Relaxed point defects in Ag2CdGeSe4 (I-42m)

Each is one defect in a periodic cell, named by the atoms that it adds and removes. Nearby atoms may have rearranged, and its site needn't be the most stable one. Unless it was free, the lattice is the bulk crystal's, which may come from another functional.

Se in place of one Ge atom (Ag12Cd6Ge5Se25, charge +1, atomic moments summing to 0.7 μB), loosely relaxed in r2SCAN:
48
Lattice="2.9457 -8.8371 -6.0957 2.9457 8.8371 -6.0957 8.8371 -2.9457 6.0957" pbc="T T T"
Cd 5.886 -0.012 -12.164
Ag 5.856 -2.887 -9.182
Se 7.221 1.573 -7.785
Se 4.453 -1.347 -7.651
Se 7.198 -4.507 -7.567
Se 10.405 -1.359 -7.568
Se 4.531 4.52 -7.505
Ge 5.92 -5.918 -6.119
Cd 8.863 -2.984 -6.095
Se 5.959 -0.042 -6.084
Ge 11.728 0.004 -6.118
Ge 5.896 5.866 -6.061
Cd 2.975 2.921 -6.033
Se 7.284 -7.228 -4.683
Se 10.458 -4.587 -4.666
Se 4.642 -4.463 -4.707
Se 13.123 -1.282 -4.667
Se 10.388 1.354 -4.678
Se 7.222 4.493 -4.638
Se 4.585 7.252 -4.637
Se 7.309 -1.427 -4.487
Se 4.53 1.249 -4.515
Ag 2.936 -5.664 -3.196
Ag 11.743 -2.906 -3.141
Ag 5.904 -8.76 -3.04
Ag 8.862 -5.891 -3.045
Ag 8.933 -0.019 -2.965
Ag 5.821 2.938 -3.012
Ag 11.771 2.883 -3.035
Ag 8.823 5.838 -3.032
Ag 5.916 -2.977 -2.944
Ag 2.827 -0.044 -2.933
Se 10.154 -7.523 -1.459
Se 7.496 1.601 -1.467
Se 7.554 -4.297 -1.438
Se 4.276 -1.633 -1.421
Se 10.242 -1.628 -1.38
Se 1.543 1.642 -1.436
Se 10.203 4.273 -1.44
Cd 5.884 -5.873 -0.058
Cd 11.733 -5.91 -0.042
Ge 8.855 -2.948 0.038
Cd 5.916 -0.021 -0.019
Ge 8.858 2.919 -0.016
Se 10.181 -4.329 1.465
Se 7.471 -1.636 1.46
Se 10.193 1.591 1.459
Ag 8.793 0 3.002

Ag in place of one Se atom (Ag13Cd6Ge6Se23, charge +1), relaxed in r2SCAN:
48
Lattice="2.9457 -8.8371 -6.0957 2.9457 8.8371 -6.0957 8.8371 -2.9457 6.0957" pbc="T T T"
Ag 5.843 -2.976 -9.026
Ag 7.325 1.485 -7.826
Se 7.26 -4.6 -7.565
Se 4.581 -1.278 -7.547
Se 10.299 -1.26 -7.519
Se 4.615 4.38 -7.486
Ge 6.002 0.122 -6.166
Ge 5.888 -5.898 -6.124
Cd 8.778 -2.983 -6.064
Cd 2.975 -2.886 -6.13
Ge 5.911 5.842 -6.085
Cd 2.916 2.859 -6.004
Se 4.652 -4.451 -4.668
Se 10.495 -4.5 -4.678
Se 13.047 -1.387 -4.678
Se 7.214 -1.336 -4.683
Se 4.463 7.125 -4.672
Se 7.279 -7.128 -4.61
Se 4.504 1.223 -4.641
Se 10.429 1.334 -4.623
Se 7.212 4.508 -4.59
Ag 6.086 -9.012 -3.39
Ag 2.779 -5.618 -3.404
Ag 8.772 -0.026 -3.055
Ag 5.842 2.807 -3.097
Ag 8.986 -5.83 -3.025
Ag 11.746 -2.936 -2.962
Ag 5.929 -2.844 -2.966
Ag 2.862 -0.075 -3.01
Ag 11.853 2.825 -2.943
Ag 8.728 5.921 -2.926
Se 7.515 -4.291 -1.471
Se 10.179 4.262 -1.485
Se 10.226 -7.512 -1.449
Se 4.269 -1.594 -1.392
Se 10.124 -1.592 -1.408
Se 1.571 1.6 -1.443
Se 7.475 1.585 -1.43
Ge 8.821 -8.798 -0.028
Ge 8.824 -2.954 0.043
Ge 8.842 2.929 -0.009
Cd 11.761 5.872 -0.025
Cd 5.903 0.003 0.056
Cd 6.035 -5.74 0.153
Se 10.143 -4.347 1.458
Se 7.444 -1.664 1.499
Se 10.205 1.625 1.451
Ag 8.846 -0.013 2.966

Ag in place of one Se atom (Ag13Cd6Ge6Se23, charge -1), loosely relaxed in r2SCAN:
48
Lattice="2.9457 -8.8371 -6.0957 2.9457 8.8371 -6.0957 8.8371 -2.9457 6.0957" pbc="T T T"
Ag 5.793 -2.702 -8.993
Ag 6.234 0.268 -8.807
Se 10.215 -1.293 -7.681
Se 7.208 -4.524 -7.648
Se 4.663 4.259 -7.621
Se 4.281 -1.502 -7.249
Ge 5.908 -5.858 -6.167
Ge 11.65 -0.08 -6.165
Ge 5.914 0.127 -6.229
Cd 8.738 -2.941 -6.124
Cd 3.022 2.935 -5.994
Ge 5.816 5.831 -6.049
Se 7.395 -7.048 -4.718
Se 10.535 -4.404 -4.731
Se 13.1 -1.353 -4.689
Se 7.199 -1.329 -4.702
Se 10.314 1.226 -4.668
Se 7.228 4.366 -4.659
Se 4.701 -4.484 -4.641
Se 4.48 1.243 -4.58
Se 4.417 7.454 -4.56
Ag 6.005 -8.602 -3.264
Ag 3.101 -5.89 -3.251
Ag 9.073 -5.771 -3.067
Ag 8.683 5.877 -3.052
Ag 5.982 -2.827 -2.975
Ag 2.927 -0.102 -2.955
Ag 8.725 -0.127 -2.981
Ag 5.845 2.807 -3.034
Ag 11.964 -2.957 -2.933
Ag 11.766 2.635 -2.934
Se 10.11 -7.564 -1.46
Se 7.635 -4.224 -1.477
Se 1.581 1.645 -1.482
Se 10.198 4.272 -1.539
Se 4.324 -1.638 -1.402
Se 10.241 -1.569 -1.388
Se 7.513 1.597 -1.409
Cd 5.899 -0.026 -0.007
Ge 8.875 2.98 -0.025
Ge 8.915 -2.897 0.056
Cd 11.558 -6.074 0.205
Cd 6.324 -5.525 0.353
Se 10.259 1.708 1.443
Se 7.481 -1.621 1.488
Se 10.047 -4.335 1.596
Ag 8.865 0.083 2.952
Cd 8.788 -2.901 6.03

Ag in place of one Se atom (Ag13Cd6Ge6Se23, charge -3), loosely relaxed in r2SCAN:
48
Lattice="2.9457 -8.8371 -6.0957 2.9457 8.8371 -6.0957 8.8371 -2.9457 6.0957" pbc="T T T"
Cd 5.915 0.078 -12.039
Ag 5.902 -2.747 -9.101
Ag 5.952 0.124 -8.911
Se 10.2 -1.214 -7.684
Se 7.247 -4.543 -7.615
Se 4.758 4.334 -7.618
Se 4.302 -1.528 -7.34
Ge 5.897 -5.876 -6.155
Ge 5.933 0.095 -6.188
Cd 8.745 -2.864 -6.117
Ge 11.617 -0.006 -6.061
Cd 3.065 2.937 -6.065
Ge 5.957 5.793 -5.961
Se 10.285 1.533 -4.764
Se 7.238 -7.237 -4.728
Se 4.515 -4.598 -4.7
Se 10.488 -4.434 -4.701
Se 7.522 4.362 -4.744
Se 7.193 -1.369 -4.585
Se 13.229 -1.147 -4.563
Se 4.49 1.3 -4.538
Se 4.673 7.479 -4.483
Ag 8.845 -5.815 -3.165
Ag 5.966 2.977 -3.173
Ag 8.9 0.013 -3.129
Ag 5.892 -3.064 -3.045
Ag 11.924 -2.883 -3.031
Ag 2.908 -0.123 -2.997
Ag 8.723 5.904 -2.958
Ag 11.783 2.696 -2.901
Ag 5.691 -8.074 -2.566
Ag 3.756 -6.07 -2.532
Se 10.038 -7.569 -1.532
Se 1.578 1.611 -1.479
Se 7.561 -4.3 -1.428
Se 4.338 -1.673 -1.449
Se 10.239 -1.531 -1.422
Se 7.537 1.634 -1.439
Se 10.267 4.344 -1.415
Cd 5.661 -6.165 -0.539
Cd 5.902 -0.029 -0.06
Ge 8.87 -2.937 -0.013
Ge 8.877 2.995 -0.003
Cd 11.51 -6.082 0.067
Se 10.261 1.677 1.438
Se 10.074 -4.348 1.532
Se 7.48 -1.616 1.452
Ag 8.847 0.047 2.976

Ag in place of one Se atom (Ag13Cd6Ge6Se23, charge -2, atomic moments summing to 0.6 μB), loosely relaxed in r2SCAN:
48
Lattice="2.9457 -8.8371 -6.0957 2.9457 8.8371 -6.0957 8.8371 -2.9457 6.0957" pbc="T T T"
Cd 5.905 0.071 -12.051
Ag 5.919 -2.748 -9.094
Ag 5.993 0.135 -8.864
Se 10.218 -1.223 -7.665
Se 7.249 -4.536 -7.601
Se 4.727 4.333 -7.608
Se 4.371 -1.474 -7.335
Cd 8.605 2.676 -6.594
Ge 5.903 -5.872 -6.149
Cd 8.751 -2.881 -6.082
Ge 11.648 -0.007 -6.108
Ge 5.978 0.123 -6.109
Cd 3.029 2.908 -6.048
Ge 5.925 5.812 -6.025
Se 10.304 1.468 -4.784
Se 7.428 4.393 -4.769
Se 7.246 -7.228 -4.718
Se 4.517 -4.58 -4.705
Se 10.516 -4.431 -4.694
Se 13.196 -1.135 -4.59
Se 7.185 -1.398 -4.548
Se 4.468 1.291 -4.516
Se 4.686 7.431 -4.525
Ag 8.866 -5.81 -3.177
Ag 5.945 2.965 -3.155
Ag 8.884 0.003 -3.115
Ag 5.859 -3.064 -3.016
Ag 11.947 -2.875 -3.013
Ag 2.878 -0.106 -2.975
Ag 8.734 5.897 -2.989
Ag 11.778 2.734 -2.925
Ag 5.715 -8.083 -2.602
Ag 3.75 -6.059 -2.567
Se 10.067 -7.56 -1.544
Se 1.566 1.622 -1.461
Se 7.539 -4.328 -1.441
Se 4.317 -1.651 -1.441
Se 10.211 -1.571 -1.423
Se 7.537 1.635 -1.449
Se 10.256 4.345 -1.434
Ge 8.844 -2.961 -0.013
Cd 5.916 -0.013 -0.049
Ge 8.88 2.991 -0.009
Cd 11.541 -6.06 0.055
Se 7.479 -1.625 1.448
Se 10.269 1.683 1.435
Se 10.088 -4.349 1.511
Ag 8.865 0.041 2.958

Ag in place of one Cd atom (Ag13Cd5Ge6Se24, charge -1), relaxed in r2SCAN:
48
Lattice="2.9457 -8.8371 -6.0957 2.9457 8.8371 -6.0957 8.8371 -2.9457 6.0957" pbc="T T T"
Ag 5.924 -2.929 -9.176
Ag 8.811 -0.04 -9.172
Se 4.537 -1.356 -7.553
Se 7.223 1.337 -7.562
Se 7.241 -4.535 -7.549
Se 10.431 -1.327 -7.54
Se 4.549 4.537 -7.545
Ge 5.891 -5.912 -6.129
Cd 8.856 -2.956 -6.105
Ge 5.89 -0.012 -6.111
Ge 11.794 -0.016 -6.063
Cd 8.829 2.924 -6.103
Ge 5.883 5.879 -6.067
Se 10.451 -4.558 -4.655
Se 4.572 -4.547 -4.663
Se 7.252 -1.331 -4.659
Se 13.143 -1.343 -4.673
Se 4.552 1.335 -4.663
Se 4.549 7.233 -4.689
Se 7.231 -7.23 -4.644
Se 10.451 1.37 -4.649
Se 7.267 4.54 -4.649
Ag 2.929 -5.877 -3.08
Ag 5.898 -2.935 -3.061
Ag 11.801 -2.915 -3.08
Ag 5.895 2.951 -3.06
Ag 8.853 -5.897 -3.05
Ag 2.939 0.043 -3.021
Ag 8.859 0.025 -3.047
Ag 11.764 2.977 -3.014
Ag 8.85 5.886 -3.019
Se 7.49 -4.295 -1.451
Se 10.176 -7.508 -1.444
Se 4.278 -1.624 -1.446
Se 10.175 -1.617 -1.447
Se 1.586 1.587 -1.413
Se 7.455 1.569 -1.44
Se 10.17 4.292 -1.423
Cd 11.776 -5.914 -0.001
Ge 8.832 -2.954 0.008
Cd 5.86 -0.025 0.016
Cd 11.773 0.004 -0.006
Ge 8.836 2.941 -0.037
Ag 11.768 5.871 -0.001
Se 10.175 1.607 1.436
Se 10.192 -4.285 1.45
Se 7.504 -1.603 1.457
Ag 8.887 -0.008 3.063

Cd in place of one Se atom (Ag12Cd7Ge6Se23, charge +2), relaxed in r2SCAN:
48
Lattice="2.9457 -8.8371 -6.0957 2.9457 8.8371 -6.0957 8.8371 -2.9457 6.0957" pbc="T T T"
Ag 5.859 -2.973 -9.068
Cd 7.328 1.462 -7.791
Se 7.255 -4.597 -7.595
Se 4.544 -1.309 -7.583
Se 10.283 -1.243 -7.516
Se 4.626 4.379 -7.48
Ge 5.89 -5.889 -6.145
Cd 8.798 -3.021 -6.106
Ge 5.924 5.85 -6.083
Ge 5.827 -0.045 -6.029
Se 10.512 -4.49 -4.69
Se 4.654 -4.427 -4.696
Se 7.206 -1.393 -4.665
Se 13.07 -1.358 -4.683
Se 4.481 7.148 -4.68
Se 7.287 -7.111 -4.634
Se 4.434 1.202 -4.592
Se 10.418 1.327 -4.6
Se 7.197 4.501 -4.57
Ag 6.105 -8.987 -3.402
Ag 2.803 -5.594 -3.398
Ag 9.014 -5.851 -3.07
Ag 8.745 -0.04 -3.056
Ag 5.835 2.782 -3.094
Ag 11.75 -2.898 -3.002
Ag 11.877 2.829 -2.958
Ag 5.92 -2.927 -2.929
Ag 2.789 -0.102 -2.929
Ag 8.711 5.917 -2.903
Se 10.21 -7.527 -1.472
Se 7.597 -4.282 -1.486
Se 1.541 1.643 -1.451
Se 10.198 4.267 -1.501
Se 4.291 -1.602 -1.393
Se 10.147 -1.566 -1.423
Se 7.481 1.589 -1.432
Cd 11.765 -5.872 -0.052
Ge 8.815 -8.788 -0.025
Ge 8.858 -2.917 0.039
Ge 8.856 2.94 -0.027
Cd 11.737 -0.053 0.08
Cd 5.921 0.009 0.054
Cd 6.186 -5.578 0.275
Se 10.168 -4.336 1.447
Se 7.432 -1.684 1.493
Se 10.198 1.635 1.45
Ag 8.82 -0.013 2.922
Cd 8.817 -2.955 6.057

Cd in place of one Se atom (Ag12Cd7Ge6Se23, charge -2), loosely relaxed in r2SCAN:
48
Lattice="2.9457 -8.8371 -6.0957 2.9457 8.8371 -6.0957 8.8371 -2.9457 6.0957" pbc="T T T"
Cd 5.89 0.038 -12.139
Ag 5.886 -2.66 -9.12
Cd 6.161 0.35 -8.875
Se 10.122 -1.197 -7.67
Se 7.207 -4.514 -7.628
Se 4.759 4.32 -7.607
Se 4.31 -1.54 -7.328
Cd 8.66 2.738 -6.434
Ge 5.877 -5.884 -6.193
Cd 8.707 -2.89 -6.072
Ge 5.941 0.03 -6.096
Ge 11.59 -0.028 -6.112
Cd 3.046 2.919 -6.042
Ge 5.942 5.791 -6.034
Se 7.232 -7.244 -4.78
Se 4.464 -4.601 -4.781
Se 10.494 -4.434 -4.699
Se 13.153 -1.204 -4.666
Se 10.318 1.441 -4.706
Se 7.411 4.436 -4.689
Se 4.669 7.37 -4.62
Se 7.13 -1.436 -4.504
Se 4.505 1.278 -4.531
Ag 8.825 -5.826 -3.201
Ag 8.872 -0.06 -3.095
Ag 5.926 2.965 -3.103
Ag 5.828 -3.216 -3.005
Ag 12.011 -2.914 -3.016
Ag 2.92 -0.119 -2.978
Ag 11.808 2.713 -2.905
Ag 8.689 5.957 -2.934
Ag 5.908 -7.845 -2.491
Ag 3.995 -5.834 -2.454
Se 10.001 -7.607 -1.574
Se 4.33 -1.702 -1.464
Se 1.557 1.609 -1.519
Se 7.526 1.608 -1.452
Se 10.219 4.321 -1.479
Se 7.584 -4.326 -1.403
Se 10.258 -1.568 -1.415
Cd 5.914 -0.056 -0.072
Cd 11.44 -6.072 0.003
Ge 8.877 -2.94 0.001
Ge 8.856 2.986 -0.019
Se 10.266 1.701 1.426
Se 10.089 -4.344 1.533
Se 7.471 -1.63 1.451
Ag 8.855 0.052 2.922

Cd in place of one Se atom (Ag12Cd7Ge6Se23, charge -4), loosely relaxed in r2SCAN:
48
Lattice="2.9457 -8.8371 -6.0957 2.9457 8.8371 -6.0957 8.8371 -2.9457 6.0957" pbc="T T T"
Cd 5.788 0.123 -11.884
Se 7.442 -1.08 -10.248
Ag 5.727 -2.607 -9.027
Cd 6.322 0.571 -8.407
Se 10.04 -1.314 -7.895
Se 7.156 -4.559 -7.757
Se 4.799 4.31 -7.703
Se 4.096 -1.677 -7.201
Cd 8.728 2.518 -6.507
Cd 8.636 -2.846 -6.282
Ge 5.866 -5.89 -6.244
Ge 11.749 -0.481 -6.175
Cd 3.107 2.93 -6.207
Ge 5.671 -0.159 -6.025
Ge 5.796 5.808 -5.877
Se 7.386 -7.095 -4.858
Se 4.545 -4.475 -4.87
Se 10.429 1.251 -4.851
Se 10.532 -4.293 -4.809
Se 7.521 4.28 -4.844
Se 7.137 -1.436 -4.552
Se 4.428 1.279 -4.513
Se 13.527 -1.169 -4.054
Ag 8.998 -5.659 -3.195
Ag 8.898 0.017 -3.151
Ag 6.003 3.001 -3.183
Ag 8.684 5.836 -3.064
Ag 5.804 -3.126 -2.931
Ag 12.024 -2.971 -2.938
Ag 2.819 -0.125 -2.947
Ag 11.722 2.593 -2.946
Ag 6.038 -7.865 -2.708
Ag 4.18 -5.684 -2.571
Se 9.903 -7.672 -1.704
Se 1.455 1.6 -1.464
Se 7.562 1.645 -1.461
Se 7.566 -4.339 -1.416
Se 4.286 -1.654 -1.428
Se 10.202 -1.582 -1.439
Se 10.306 4.389 -1.446
Cd 5.927 -0.075 -0.132
Ge 8.904 3.05 -0.052
Cd 11.188 -6.247 0.023
Ge 8.839 -2.947 0.003
Se 10.323 1.728 1.362
Se 7.488 -1.593 1.452
Se 10.003 -4.369 1.554
Ag 8.896 0.152 2.904

Cd in place of one Se atom (Ag12Cd7Ge6Se23, charge -1, atomic moments summing to 0.6 μB), relaxed in r2SCAN:
48
Lattice="2.9457 -8.8371 -6.0957 2.9457 8.8371 -6.0957 8.8371 -2.9457 6.0957" pbc="T T T"
Ag 5.927 -2.647 -9.133
Cd 6.166 0.347 -8.81
Se 10.136 -1.206 -7.658
Se 7.216 -4.505 -7.618
Se 4.724 4.311 -7.607
Se 4.404 -1.46 -7.336
Cd 8.689 2.795 -6.392
Ge 5.881 -5.875 -6.194
Ge 11.619 -0.029 -6.149
Ge 5.902 5.801 -6.08
Cd 8.71 -2.903 -6.041
Ge 6.004 0.064 -5.983
Cd 3.014 2.889 -6.022
Se 7.224 -7.233 -4.766
Se 4.449 -4.591 -4.791
Se 10.528 -4.421 -4.694
Se 13.165 -1.177 -4.689
Se 10.316 1.39 -4.728
Se 7.334 4.446 -4.706
Se 4.684 7.373 -4.652
Se 4.467 1.261 -4.493
Se 7.111 -1.496 -4.444
Ag 8.871 -5.842 -3.236
Ag 8.847 -0.072 -3.094
Ag 5.905 2.94 -3.095
Ag 5.778 -3.272 -2.964
Ag 12.032 -2.872 -3.019
Ag 2.88 -0.138 -2.957
Ag 8.693 5.952 -2.967
Ag 11.797 2.74 -2.931
Ag 5.899 -7.875 -2.504
Ag 3.964 -5.839 -2.481
Se 10.036 -7.589 -1.578
Se 4.316 -1.698 -1.455
Se 1.558 1.623 -1.519
Se 7.525 1.606 -1.452
Se 10.201 4.317 -1.502
Se 7.594 -4.362 -1.433
Se 10.231 -1.599 -1.417
Cd 5.913 -0.041 -0.061
Cd 11.773 -11.75 0.01
Cd 11.485 -6.028 -0.02
Ge 8.851 -2.95 0.003
Ge 8.86 2.98 -0.022
Se 10.28 1.709 1.427
Se 10.092 -4.353 1.507
Se 7.467 -1.63 1.452
Ag 8.871 0.06 2.911

Cd in place of one Se atom (Ag12Cd7Ge6Se23, charge -3, atomic moments summing to 0.7 μB), loosely relaxed in r2SCAN:
48
Lattice="2.9457 -8.8371 -6.0957 2.9457 8.8371 -6.0957 8.8371 -2.9457 6.0957" pbc="T T T"
Cd 5.88 0.041 -12.039
Se 7.545 -1.191 -10.393
Ag 5.793 -2.589 -9.067
Cd 6.251 0.508 -8.587
Se 10.099 -1.28 -7.783
Se 7.17 -4.541 -7.723
Se 4.782 4.246 -7.696
Se 4.159 -1.635 -7.259
Cd 8.659 2.615 -6.485
Ge 5.88 -5.883 -6.226
Cd 8.671 -2.885 -6.213
Ge 11.641 -0.236 -6.069
Ge 5.744 -0.106 -6.074
Cd 3.062 2.919 -6.143
Ge 5.815 5.804 -5.954
Se 7.34 -7.143 -4.824
Se 4.537 -4.494 -4.846
Se 10.514 -4.362 -4.761
Se 10.328 1.391 -4.756
Se 7.456 4.366 -4.776
Se 7.136 -1.431 -4.563
Se 4.462 1.275 -4.533
Se 13.411 -1.228 -4.35
Ag 8.934 -5.728 -3.169
Ag 5.968 2.982 -3.157
Ag 8.867 -0.028 -3.121
Ag 5.843 -3.139 -2.954
Ag 12.019 -2.95 -2.977
Ag 2.875 -0.132 -2.967
Ag 8.705 5.892 -3.023
Ag 11.779 2.622 -2.902
Ag 6.007 -7.877 -2.625
Ag 4.143 -5.725 -2.575
Se 9.945 -7.663 -1.613
Se 1.518 1.606 -1.499
Se 7.538 1.629 -1.454
Se 10.269 4.343 -1.467
Se 7.565 -4.345 -1.396
Se 4.3 -1.682 -1.438
Se 10.216 -1.589 -1.436
Cd 5.912 -0.071 -0.109
Cd 11.275 -6.169 0.032
Ge 8.849 -2.947 0.008
Ge 8.881 3.013 -0.036
Se 10.306 1.718 1.394
Se 7.487 -1.597 1.454
Se 10.028 -4.355 1.559
Ag 8.879 0.12 2.923

Cd in place of one Ag atom (Ag11Cd7Ge6Se24, charge +1), relaxed in r2SCAN:
48
Lattice="2.9457 -8.8371 -6.0957 2.9457 8.8371 -6.0957 8.8371 -2.9457 6.0957" pbc="T T T"
Ag 8.844 -0.044 -9.179
Ag 5.902 -2.96 -9.13
Se 4.54 -1.363 -7.551
Se 7.211 -4.561 -7.515
Se 10.44 -1.349 -7.532
Se 7.257 1.321 -7.545
Se 4.512 4.553 -7.547
Ge 5.894 -5.938 -6.09
Cd 8.835 -2.963 -6.089
Ge 5.848 -0.015 -6.089
Cd 2.97 8.779 -6.122
Se 10.456 -4.544 -4.652
Se 13.122 -1.376 -4.656
Se 7.244 -1.313 -4.67
Se 4.558 7.186 -4.663
Se 7.24 -7.239 -4.627
Se 4.576 -4.507 -4.64
Se 10.442 1.332 -4.64
Se 4.556 1.362 -4.647
Se 7.25 4.53 -4.642
Cd 2.949 -5.885 -3.054
Ag 8.863 -5.882 -3.057
Ag 11.768 -2.964 -3.021
Ag 5.94 -2.887 -3.022
Ag 2.945 0.031 -3.048
Ag 8.824 0.018 -3.032
Ag 5.886 2.961 -3.029
Se 10.186 -7.502 -1.454
Se 7.497 -4.301 -1.457
Se 4.278 -1.595 -1.455
Se 10.16 -1.607 -1.459
Se 10.165 4.288 -1.453
Se 1.575 1.601 -1.443
Se 7.475 1.602 -1.442
Ge 8.827 -8.816 -0.014
Cd 5.924 -5.879 0.016
Cd 11.74 -5.874 -0.009
Ge 2.992 -2.963 0.002
Ge 8.828 -2.949 -0.003
Cd 5.893 -0.008 0.01
Cd 11.734 -0.038 0.016
Ge 8.834 2.935 -0.002
Se 7.501 -1.604 1.445
Se 10.194 1.615 1.444
Se 10.185 -4.266 1.452
Ag 8.81 -5.858 3.018
Ag 5.896 -2.928 3.039
Ag 8.847 0.011 3.024

Cd in place of one Ge atom (Ag12Cd7Ge5Se24, charge -2), loosely relaxed in r2SCAN:
48
Lattice="2.9457 -8.8371 -6.0957 2.9457 8.8371 -6.0957 8.8371 -2.9457 6.0957" pbc="T T T"
Cd 5.862 -0.013 -12.103
Ag 5.886 -2.983 -9.17
Se 4.395 -1.467 -7.726
Se 7.36 1.464 -7.699
Se 7.22 -4.535 -7.531
Se 10.411 -1.396 -7.534
Se 4.52 4.548 -7.52
Ge 5.876 -5.868 -6.097
Cd 5.886 -0.033 -6.099
Ge 11.744 -0.035 -6.099
Ge 5.896 5.876 -6.091
Cd 8.774 -2.946 -6.015
Cd 2.991 2.907 -5.989
Se 7.272 -7.226 -4.711
Se 10.425 -4.582 -4.692
Se 4.532 -4.507 -4.69
Se 10.46 1.364 -4.663
Se 7.283 4.565 -4.664
Se 13.099 -1.32 -4.614
Se 4.572 7.22 -4.627
Se 7.373 -1.464 -4.467
Se 4.446 1.455 -4.465
Ag 5.948 -8.821 -3.077
Ag 8.838 -5.886 -3.055
Ag 2.953 -5.834 -3.059
Ag 11.708 -2.935 -3.083
Ag 5.898 -2.995 -3.015
Ag 2.89 0.027 -3.002
Ag 8.916 0.007 -3.034
Ag 5.91 3.012 -3.048
Se 10.129 -7.541 -1.459
Se 4.268 -1.618 -1.466
Se 7.505 1.608 -1.505
Se 7.537 -4.297 -1.408
Se 10.217 -1.586 -1.389
Se 1.533 1.602 -1.384
Se 10.183 4.299 -1.424
Cd 5.884 -5.923 -0.08
Cd 11.771 -5.884 -0.116
Cd 5.903 -0.002 -0.078
Ge 8.88 -2.949 0.015
Ge 8.819 2.923 -0.016
Se 7.503 -1.585 1.423
Se 10.158 1.592 1.408
Se 10.198 -4.312 1.456
Ag 5.919 -2.922 3.045
Ag 8.845 0.014 3.044
Ag 8.838 -5.88 3.061

Cd in place of one Ge atom (Ag12Cd7Ge5Se24, charge -1, atomic moments summing to 0.7 μB), relaxed in r2SCAN:
48
Lattice="2.9457 -8.8371 -6.0957 2.9457 8.8371 -6.0957 8.8371 -2.9457 6.0957" pbc="T T T"
Cd 5.868 -0.007 -12.108
Ag 5.876 -2.981 -9.167
Se 4.392 -1.489 -7.703
Se 7.378 1.474 -7.704
Se 7.212 -4.511 -7.544
Se 10.392 -1.386 -7.532
Se 4.531 4.53 -7.524
Ge 5.861 -5.876 -6.103
Cd 5.905 -0.022 -6.109
Ge 11.732 -0.029 -6.092
Ge 5.899 5.867 -6.09
Cd 8.786 -2.945 -6.008
Cd 2.988 2.918 -5.991
Se 7.278 -7.207 -4.726
Se 10.435 -4.581 -4.688
Se 4.542 -4.502 -4.694
Se 7.276 4.558 -4.65
Se 13.092 -1.325 -4.615
Se 10.448 1.36 -4.649
Se 4.572 7.217 -4.627
Se 7.37 -1.458 -4.465
Se 4.454 1.452 -4.471
Ag 5.962 -8.815 -3.09
Ag 8.838 -5.884 -3.051
Ag 2.955 -5.841 -3.069
Ag 11.723 -2.956 -3.065
Ag 5.891 -2.985 -3.012
Ag 2.899 0.026 -3.004
Ag 8.909 -0.007 -3.009
Ag 11.794 2.945 -3.029
Ag 5.89 3.008 -3.026
Se 10.116 -7.552 -1.468
Se 4.261 -1.623 -1.468
Se 7.509 1.618 -1.507
Se 7.536 -4.291 -1.421
Se 10.236 -1.6 -1.403
Se 1.536 1.601 -1.402
Se 10.195 4.314 -1.441
Cd 5.898 -5.907 -0.065
Cd 11.733 -5.916 -0.094
Cd 5.899 -0.011 -0.081
Ge 8.872 -2.961 0.018
Ge 8.834 2.943 -0.03
Se 7.508 -1.582 1.414
Se 10.153 1.6 1.41
Se 10.2 -4.309 1.455
Ag 5.907 -2.906 3.047
Ag 8.84 0.01 3.042

Ge in place of one Se atom (Ag12Cd6Ge7Se23, charge -2), relaxed in r2SCAN:
48
Lattice="2.9457 -8.8371 -6.0957 2.9457 8.8371 -6.0957 8.8371 -2.9457 6.0957" pbc="T T T"
Cd 5.908 0.019 -11.95
Ag 5.914 -2.852 -9.145
Ag 9.009 -0.07 -8.882
Ag 5.812 3.087 -8.805
Ge 7.214 1.294 -7.937
Se 7.208 -4.584 -7.564
Se 10.568 -1.566 -7.519
Se 4.453 -1.428 -7.496
Se 4.352 4.739 -7.536
Cd 8.649 2.765 -6.364
Ge 5.981 0.059 -6.291
Ge 5.876 -5.907 -6.078
Cd 8.767 -2.957 -6.076
Ge 11.759 -0.073 -6.052
Cd 2.993 2.921 -6.092
Ge 5.865 5.892 -6.046
Se 7.239 -7.265 -4.66
Se 7.17 -1.379 -4.671
Se 4.553 1.291 -4.694
Se 10.383 1.355 -4.72
Se 7.273 4.503 -4.696
Se 4.504 -4.605 -4.632
Se 10.446 -4.543 -4.633
Se 13.227 -1.187 -4.514
Se 4.69 7.32 -4.519
Ag 5.862 -2.982 -3.053
Ag 11.887 -2.93 -3.096
Ag 8.824 -0.036 -3.136
Ag 5.87 2.931 -3.122
Ag 8.807 -5.872 -3.049
Ag 2.975 0.04 -3.02
Se 10.208 -1.579 -1.489
Se 7.531 1.63 -1.488
Se 10.113 -7.533 -1.448
Se 7.481 -4.286 -1.422
Se 4.281 -1.611 -1.441
Se 1.563 1.561 -1.393
Se 10.229 4.342 -1.328
Ge 8.861 -2.928 -0.058
Cd 5.893 0.031 -0.061
Cd 11.732 -5.97 0.004
Ge 8.846 2.947 0.02
Se 10.195 -4.242 1.43
Se 7.543 -1.547 1.394
Se 10.206 1.611 1.461
Ag 8.673 -5.765 2.9
Ag 6.032 -3.048 2.91
Ag 8.865 0.023 3.091
